Relaxed structures: F-43m GaAs(110) on Pbca PdSe2(001)

3 cells of GaAs(110) on 2 of PdSe2(001), with [001] along [100]; the film is strained by +2.2% and −1.5% in the plane and −0.4% along its normal. The learned potential PET-MAD placed the film on the substrate, for up to three pairs of terminations. DFT then relaxed up to 6 Å on each side of the interface, with the rest of the substrate held and the rest of the film rigid, and the same atoms of each slab alone.

The strained slab of F-43m GaAs(110) alone (36 As and 36 Ga atoms), relaxed in r2SCAN+rVV10:
72
Lattice="5.7768 0 0 0 11.8019 0 0 0 35.84" pbc="T T F"
As 4.101 3.488 6.757
As 4.101 7.424 6.758
As 4.101 11.357 6.758
Ga 5.314 1.522 7.435
Ga 5.314 5.456 7.434
Ga 5.315 9.391 7.435
Ga 2.849 3.494 8.889
Ga 2.848 7.428 8.89
Ga 2.851 11.362 8.89
As 1.394 1.527 8.987
As 1.393 5.461 8.986
As 1.395 9.396 8.988
As 4.248 3.499 10.946
As 4.248 7.433 10.945
As 4.25 11.367 10.946
Ga 5.71 1.531 10.978
Ga 5.71 5.465 10.976
Ga 5.711 9.398 10.976
As 1.383 1.532 12.948
Ga 2.834 3.498 12.948
As 1.383 5.466 12.948
Ga 2.834 7.432 12.948
As 1.383 9.4 12.948
Ga 2.834 11.366 12.948
Ga 5.722 1.531 14.937
As 4.271 3.499 14.937
Ga 5.722 5.465 14.937
As 4.271 7.433 14.937
Ga 5.722 9.399 14.937
As 4.271 11.367 14.937
As 1.383 1.532 16.925
Ga 2.834 3.498 16.926
As 1.383 5.466 16.925
Ga 2.834 7.432 16.926
As 1.383 9.4 16.925
Ga 2.834 11.366 16.926
Ga 5.722 1.531 18.914
As 4.271 3.499 18.914
Ga 5.722 5.465 18.914
As 4.271 7.433 18.914
Ga 5.722 9.399 18.914
As 4.271 11.367 18.914
As 1.383 1.532 20.903
Ga 2.834 3.498 20.903
As 1.383 5.466 20.903
Ga 2.834 7.432 20.903
As 1.383 9.4 20.903
Ga 2.834 11.366 20.903
Ga 5.722 1.531 22.892
As 4.271 3.499 22.892
Ga 5.722 5.465 22.892
As 4.271 7.433 22.892
Ga 5.722 9.399 22.892
As 4.271 11.367 22.892
As 1.358 1.531 24.894
Ga 2.82 3.498 24.863
As 1.358 5.465 24.894
Ga 2.82 7.431 24.863
As 1.358 9.399 24.894
Ga 2.82 11.365 24.863
As 4.284 3.494 26.851
As 4.284 7.428 26.851
As 4.284 11.362 26.851
Ga 5.738 1.527 26.95
Ga 5.738 5.461 26.95
Ga 5.738 9.395 26.95
Ga 2.428 3.49 28.404
Ga 2.428 7.424 28.404
Ga 2.428 11.358 28.404
As 1.215 1.522 29.083
As 1.215 5.456 29.083
As 1.215 9.39 29.083
